Relaxed surfaces of PdSe (P42/mmc)

Miller indices refer to the conventional cell with roughly a = 3.7 Å, c = 6.5 Å. A slab's termination, or an adsorbate's site, needn't be the most stable one. Unless it was free, the lattice is the bulk crystal's, which may come from another functional.

A (101) slab with H added as an adsorbate (1 H, 12 Pd and 12 Se atoms), relaxed in RPBE with the first 14 atoms held:
25
Lattice="-7.6829 0 0 -3.8415 -7.4305 0 0 0 22.5007" pbc="T T F"
Se -7.683 -3.56 5.991
Se -3.841 -3.56 5.991
Pd -7.683 -5.806 6.862
Pd -3.841 -5.806 6.862
Pd -5.762 -2.231 6.884
Pd -1.921 -2.231 6.884
Se -7.683 -0.793 7.546
Se -3.841 -0.793 7.546
Se -7.683 -5.351 9.222
Se -3.841 -5.351 9.222
Pd -9.604 -3.972 10
Pd -5.762 -3.972 10
Pd -7.683 -0.257 10
Pd -3.841 -0.257 10
Se -7.692 -2.594 10.77
Se -3.832 -2.594 10.77
Se -7.634 -7.156 12.477
Se -3.89 -7.157 12.477
Pd -5.762 -5.665 13.172
Pd -7.907 -2.16 13.201
Pd -3.616 -2.16 13.201
H -1.92 -2.195 13.204
Pd -9.604 -5.831 13.259
Se -7.738 -4.423 14.116
Se -3.786 -4.422 14.115

A (101) slab with H added as an adsorbate (1 H, 12 Pd and 12 Se atoms), relaxed in RPBE with the first 14 atoms held:
25
Lattice="-7.6829 0 0 -3.8415 -7.4305 0 0 0 22.5007" pbc="T T F"
Se -7.683 -3.56 5.991
Se -3.841 -3.56 5.991
Pd -7.683 -5.806 6.862
Pd -3.841 -5.806 6.862
Pd -5.762 -2.231 6.884
Pd -1.921 -2.231 6.884
Se -7.683 -0.793 7.546
Se -3.841 -0.793 7.546
Se -7.683 -5.351 9.222
Se -3.841 -5.351 9.222
Pd -9.604 -3.972 10
Pd -5.762 -3.972 10
Pd -7.683 -0.257 10
Pd -3.841 -0.257 10
Se -7.683 -2.606 10.787
Se -3.841 -2.599 10.845
Se -3.841 -7.301 12.5
Se -7.683 -7.221 12.472
Pd -7.683 -2.27 13.181
Pd -9.585 -5.908 13.297
Pd -5.78 -5.908 13.297
Pd -3.841 -2.091 13.279
Se -3.841 -4.468 14.029
Se -7.683 -4.519 14.119
H -3.841 -4.487 15.524

A (101) slab (12 Pd and 12 Se atoms), relaxed in RPBE with the first 14 atoms held:
24
Lattice="-7.6829 0 0 -3.8415 -7.4305 0 0 0 22.5007" pbc="T T F"
Se -7.683 -3.56 5.991
Se -3.841 -3.56 5.991
Pd -7.683 -5.806 6.862
Pd -3.841 -5.806 6.862
Pd -5.762 -2.231 6.884
Pd -1.921 -2.231 6.884
Se -7.683 -0.793 7.546
Se -3.841 -0.793 7.546
Se -7.683 -5.351 9.222
Se -3.841 -5.351 9.222
Pd -9.604 -3.972 10
Pd -5.762 -3.972 10
Pd -7.683 -0.257 10
Pd -3.841 -0.257 10
Se -7.688 -2.591 10.782
Se -3.836 -2.591 10.782
Se -7.662 -7.143 12.455
Se -3.862 -7.143 12.456
Pd -9.604 -5.732 13.132
Pd -5.762 -5.67 13.097
Pd -7.794 -2.127 13.142
Pd -3.73 -2.127 13.142
Se -7.705 -4.373 14.01
Se -3.819 -4.372 14.01

A (101) slab with CO added as an adsorbate (1 C, 1 O, 12 Pd and 12 Se atoms), relaxed in RPBE with the first 14 atoms held:
26
Lattice="-7.6829 0 0 -3.8415 -7.4305 0 0 0 22.5007" pbc="T T F"
Se -7.683 -3.56 5.991
Se -3.841 -3.56 5.991
Pd -7.683 -5.806 6.862
Pd -3.841 -5.806 6.862
Pd -5.762 -2.231 6.884
Pd -1.921 -2.231 6.884
Se -7.683 -0.793 7.546
Se -3.841 -0.793 7.546
Se -7.683 -5.351 9.222
Se -3.841 -5.351 9.222
Pd -9.604 -3.972 10
Pd -5.762 -3.972 10
Pd -7.683 -0.257 10
Pd -3.841 -0.257 10
Se -7.684 -2.597 10.776
Se -3.839 -2.597 10.874
Se -7.675 -7.153 12.426
Se -3.847 -7.144 12.455
Pd -9.597 -5.727 13.134
Pd -5.766 -5.705 13.116
Pd -7.721 -2.124 13.135
Pd -3.798 -2.123 13.352
Se -7.687 -4.371 14.002
Se -3.835 -4.518 14.164
C -3.76 -1.589 15.19
O -3.737 -1.246 16.285

A (101) slab with CO added as an adsorbate (1 C, 1 O, 12 Pd and 12 Se atoms), relaxed in RPBE with the first 14 atoms held:
26
Lattice="-7.6829 0 0 -3.8415 -7.4305 0 0 0 22.5007" pbc="T T F"
Se -7.683 -3.56 5.991
Se -3.841 -3.56 5.991
Pd -7.683 -5.806 6.862
Pd -3.841 -5.806 6.862
Pd -5.762 -2.231 6.884
Pd -1.921 -2.231 6.884
Se -7.683 -0.793 7.546
Se -3.841 -0.793 7.546
Se -7.683 -5.351 9.222
Se -3.841 -5.351 9.222
Pd -9.604 -3.972 10
Pd -5.762 -3.972 10
Pd -7.683 -0.257 10
Pd -3.841 -0.257 10
Se -7.664 -2.6 10.828
Se -3.86 -2.6 10.831
Se -7.591 -7.157 12.443
Se -3.919 -7.157 12.444
Pd -5.754 -5.561 12.961
Pd -9.596 -5.837 13.225
Pd -8.213 -2.118 13.258
Pd -3.296 -2.117 13.257
Se -7.732 -4.415 14.003
Se -3.778 -4.412 14.004
C -1.912 -1.61 14.726
O -1.906 -1.194 15.814
